Relaxed structures from a DFT study of Hf(N(CH3)2)2 adsorbed on Hf/N-terminated HfN(100)

They can include metastable forms and reference structures, such as a clean host or a free molecule. Learned potentials proposed many of the starting structures, and made any amorphous part.

A slab (C4H12Hf41N42), relaxed in rev-vdW-DF2 with the first 40 atoms held:
99
Lattice="10.1277 0 0 0 10.1277 0 0 0 25" pbc="T T F"
N 0.01 0 6
Hf 5.074 0 6
N 3.048 1.013 6
Hf 8.112 1.013 6
Hf 1.023 2.026 6
N 6.087 2.026 6
Hf 4.061 3.038 6
N 9.125 3.038 6
N 2.035 4.051 6
Hf 7.099 4.051 6
Hf 0.01 5.064 6
N 5.074 5.064 6
Hf 3.048 6.077 6
N 8.112 6.077 6
N 1.023 7.089 6
Hf 6.087 7.089 6
N 4.061 8.102 6
Hf 9.125 8.102 6
Hf 2.035 9.115 6
N 7.099 9.115 6
Hf 0.01 0 8.265
N 5.074 0 8.265
Hf 3.048 1.013 8.265
N 8.112 1.013 8.265
N 1.023 2.026 8.265
Hf 6.087 2.026 8.265
N 4.061 3.038 8.265
Hf 9.125 3.038 8.265
Hf 2.035 4.051 8.265
N 7.099 4.051 8.265
N 0.01 5.064 8.265
Hf 5.074 5.064 8.265
N 3.048 6.077 8.265
Hf 8.112 6.077 8.265
Hf 1.023 7.089 8.265
N 6.087 7.089 8.265
Hf 4.061 8.102 8.265
N 9.125 8.102 8.265
N 2.035 9.115 8.265
Hf 7.099 9.115 8.265
Hf 5.07 0.027 10.525
Hf 8.092 1.023 10.532
Hf 1.048 2.036 10.526
N 6.086 2.028 10.547
N 2.036 4.049 10.547
Hf 7.075 4.041 10.526
Hf 0.03 5.053 10.532
Hf 3.052 6.05 10.525
Hf 6.081 7.079 10.52
Hf 9.125 8.102 10.521
Hf 2.042 9.126 10.52
N 0.006 0.008 10.557
N 3.051 1.014 10.565
Hf 4.061 3.038 10.626
N 9.125 3.038 10.552
N 5.071 5.063 10.565
N 8.116 6.069 10.557
N 1.028 7.09 10.553
N 4.061 8.102 10.56
N 7.095 9.114 10.553
Hf 9.125 3.038 12.697
Hf 8.128 6.087 12.703
Hf 1.02 7.099 12.701
Hf 4.061 8.102 12.701
Hf 7.103 9.105 12.701
Hf 10.122 10.117 12.703
Hf 3.017 0.961 12.805
N 8.131 1.004 12.848
N 0.991 2.013 12.795
Hf 6.126 2.001 12.832
N 4.061 3.038 12.815
Hf 1.996 4.075 12.832
N 7.131 4.064 12.795
Hf 5.105 5.115 12.805
N 10.119 5.073 12.848
N 3.039 6.108 12.795
N 9.125 8.102 12.844
N 5.083 10.096 12.794
N 6.093 7.102 12.859
N 2.03 9.103 12.859
Hf 4.062 3.038 14.878
N 6.018 2.04 15.211
N 2.106 4.037 15.212
H 5.161 0.114 15.445
H 1.007 2.236 15.431
H 7.12 3.84 15.429
H 2.961 5.965 15.445
H 6.956 0.145 15.545
H 1.166 5.931 15.548
H 8.104 2.338 15.562
H 0.021 3.736 15.565
C 6.021 0.695 15.805
C 7.123 2.807 15.805
C 1.002 3.269 15.807
C 2.102 5.382 15.806
H 5.98 0.741 16.911
H 7.052 2.833 16.911
H 1.075 3.243 16.913
H 2.145 5.336 16.912

A slab (C4H12Hf41N42), relaxed in rev-vdW-DF2 with the first 40 atoms held:
99
Lattice="10.1277 0 0 0 10.1277 0 0 0 25" pbc="T T F"
N 0.01 0 6
Hf 5.074 0 6
N 3.048 1.013 6
Hf 8.112 1.013 6
Hf 1.023 2.026 6
N 6.087 2.026 6
Hf 4.061 3.038 6
N 9.125 3.038 6
N 2.035 4.051 6
Hf 7.099 4.051 6
Hf 0.01 5.064 6
N 5.074 5.064 6
Hf 3.048 6.077 6
N 8.112 6.077 6
N 1.023 7.089 6
Hf 6.087 7.089 6
N 4.061 8.102 6
Hf 9.125 8.102 6
Hf 2.035 9.115 6
N 7.099 9.115 6
Hf 0.01 0 8.265
N 5.074 0 8.265
Hf 3.048 1.013 8.265
N 8.112 1.013 8.265
N 1.023 2.026 8.265
Hf 6.087 2.026 8.265
N 4.061 3.038 8.265
Hf 9.125 3.038 8.265
Hf 2.035 4.051 8.265
N 7.099 4.051 8.265
N 0.01 5.064 8.265
Hf 5.074 5.064 8.265
N 3.048 6.077 8.265
Hf 8.112 6.077 8.265
Hf 1.023 7.089 8.265
N 6.087 7.089 8.265
Hf 4.061 8.102 8.265
N 9.125 8.102 8.265
N 2.035 9.115 8.265
Hf 7.099 9.115 8.265
Hf 8.116 0.986 10.525
Hf 1.017 2.015 10.521
Hf 4.061 3.038 10.521
Hf 7.105 4.062 10.52
Hf 0.006 5.091 10.525
Hf 3.028 6.087 10.532
N 1.022 7.091 10.547
Hf 6.112 7.099 10.526
Hf 2.01 9.105 10.526
N 7.1 9.113 10.547
Hf 5.094 10.117 10.532
N 3.052 1.005 10.557
N 6.092 2.027 10.553
N 9.125 3.038 10.56
N 2.03 4.05 10.553
N 5.07 5.072 10.557
N 8.115 6.078 10.565
N 4.061 8.102 10.552
Hf 9.125 8.102 10.626
N 0.007 10.127 10.565
Hf 3.064 1.023 12.703
Hf 6.083 2.035 12.701
Hf 9.125 3.038 12.701
Hf 2.039 4.041 12.701
Hf 5.058 5.053 12.703
Hf 4.061 8.102 12.697
N 5.055 0.009 12.848
Hf 0.041 0.051 12.805
N 8.103 1.044 12.794
N 4.061 3.038 12.844
N 0.019 5.032 12.794
Hf 8.081 6.025 12.805
N 3.067 6.068 12.848
Hf 1.062 7.065 12.832
N 6.055 7.077 12.795
N 9.125 8.102 12.815
N 2.067 9.127 12.795
Hf 7.06 9.139 12.832
N 1.029 2.038 12.859
N 7.093 4.039 12.859
Hf 9.124 8.101 14.878
N 0.952 7.101 15.211
N 7.168 9.1 15.212
H 8.027 0.898 15.445
H 0.098 5.172 15.44
H 6.066 7.301 15.43
H 2.048 8.903 15.437
H 6.232 0.869 15.546
H 1.893 5.207 15.542
H 3.036 7.405 15.567
H 5.082 8.803 15.561
C 7.166 0.318 15.806
C 0.957 5.754 15.802
C 2.053 7.869 15.81
C 6.062 8.335 15.805
H 7.208 0.272 16.912
H 0.915 5.797 16.908
H 1.98 7.892 16.916
H 6.133 8.309 16.911

A slab (C4H12Hf41N42), relaxed in rev-vdW-DF2 with the first 40 atoms held:
99
Lattice="10.1277 0 0 0 10.1277 0 0 0 25" pbc="T T F"
N 0.01 0 6
Hf 5.074 0 6
N 3.048 1.013 6
Hf 8.112 1.013 6
Hf 1.023 2.026 6
N 6.087 2.026 6
Hf 4.061 3.038 6
N 9.125 3.038 6
N 2.035 4.051 6
Hf 7.099 4.051 6
Hf 0.01 5.064 6
N 5.074 5.064 6
Hf 3.048 6.077 6
N 8.112 6.077 6
N 1.023 7.089 6
Hf 6.087 7.089 6
N 4.061 8.102 6
Hf 9.125 8.102 6
Hf 2.035 9.115 6
N 7.099 9.115 6
Hf 0.01 0 8.265
N 5.074 0 8.265
Hf 3.048 1.013 8.265
N 8.112 1.013 8.265
N 1.023 2.026 8.265
Hf 6.087 2.026 8.265
N 4.061 3.038 8.265
Hf 9.125 3.038 8.265
Hf 2.035 4.051 8.265
N 7.099 4.051 8.265
N 0.01 5.064 8.265
Hf 5.074 5.064 8.265
N 3.048 6.077 8.265
Hf 8.112 6.077 8.265
Hf 1.023 7.089 8.265
N 6.087 7.089 8.265
Hf 4.061 8.102 8.265
N 9.125 8.102 8.265
N 2.035 9.115 8.265
Hf 7.099 9.115 8.265
N 3.049 1.011 10.547
Hf 8.087 1.003 10.527
Hf 1.043 2.015 10.532
Hf 4.065 3.011 10.525
Hf 7.094 4.04 10.521
Hf 0.01 5.064 10.521
Hf 3.054 6.088 10.52
Hf 6.083 7.116 10.525
Hf 9.105 8.112 10.532
Hf 2.061 9.125 10.527
N 7.099 9.117 10.547
N 0.01 0 10.552
Hf 5.074 0 10.626
N 6.084 2.025 10.565
N 9.129 3.03 10.557
N 2.041 4.052 10.553
N 5.074 5.064 10.56
N 8.107 6.076 10.553
N 1.019 7.097 10.557
N 4.064 8.103 10.565
Hf 0.01 0 12.697
Hf 9.141 3.049 12.703
Hf 2.033 4.061 12.702
Hf 5.074 5.064 12.701
Hf 8.115 6.066 12.701
Hf 1.007 7.079 12.703
N 5.074 0 12.816
Hf 3.009 1.037 12.832
N 8.144 1.025 12.796
N 1.005 2.034 12.849
Hf 6.118 2.077 12.805
N 4.052 3.07 12.794
N 0.01 5.064 12.844
N 6.096 7.058 12.794
Hf 4.029 8.051 12.805
N 9.143 8.093 12.848
N 2.003 9.102 12.796
Hf 7.139 9.09 12.832
N 7.106 4.063 12.86
N 3.042 6.064 12.859
Hf 5.073 0 14.878
N 3.119 1.004 15.212
N 7.028 9.125 15.211
H 8.131 0.794 15.438
H 3.984 2.928 15.441
H 6.162 7.202 15.441
H 2.014 9.335 15.435
H 2.189 2.904 15.54
H 7.958 7.224 15.539
H 1.033 0.711 15.569
H 9.113 9.419 15.566
C 2.013 0.241 15.81
C 3.121 2.351 15.802
C 7.026 7.778 15.802
C 8.133 9.887 15.81
H 2.087 0.216 16.915
H 3.161 2.308 16.909
H 6.987 7.821 16.908
H 8.059 9.91 16.916
